Relaxed crystal structures

BaPt5Ge2 (Immm), relaxed in r2SCAN:
{"group": "Immm", "cell": {"a": 4.049, "b": 7.23, "c": 10.042}, "sites": [["Ba", "2a", 0, 0, 0], ["Pt", "2d", 0.5, 0, 0.5], ["Pt", "8l", 0, 0.1921, 0.3487], ["Ge", "4j", 0.5, 0, 0.2558]]}

BaPt5Ge2 (Pnma), relaxed in r2SCAN:
{"group": "Pnma", "cell": {"a": 8.606, "b": 6.943, "c": 10.062}, "sites": [["Ba", "4c", 0.2626, 0.25, 0.134], ["Pt", "8d", 0.6228, 0.0396, 0.0974], ["Pt", "8d", 0.549, 0.0518, 0.6296], ["Pt", "4c", 0.1072, 0.25, 0.6295], ["Ge", "4c", 0.3302, 0.25, 0.7711], ["Ge", "4c", 0.3566, 0.25, 0.4748]]}

Pt7SnGe2 (I4/mmm), relaxed in r2SCAN:
{"group": "I4/mmm", "cell": {"a": 4.023, "c": 20.309}, "sites": [["Pt", "2a", 0, 0, 0], ["Pt", "4d", 0, 0.5, 0.25], ["Pt", "8g", 0, 0.5, 0.1006], ["Sn", "2b", 0, 0, 0.5], ["Ge", "4e", 0, 0, 0.1743]]}

MgPt7Ge2 (I4/mmm), relaxed in r2SCAN:
{"group": "I4/mmm", "cell": {"a": 4.008, "c": 19.96}, "sites": [["Mg", "2a", 0, 0, 0], ["Pt", "2b", 0, 0, 0.5], ["Pt", "4d", 0, 0.5, 0.25], ["Pt", "8g", 0, 0.5, 0.0986], ["Ge", "4e", 0, 0, 0.3271]]}
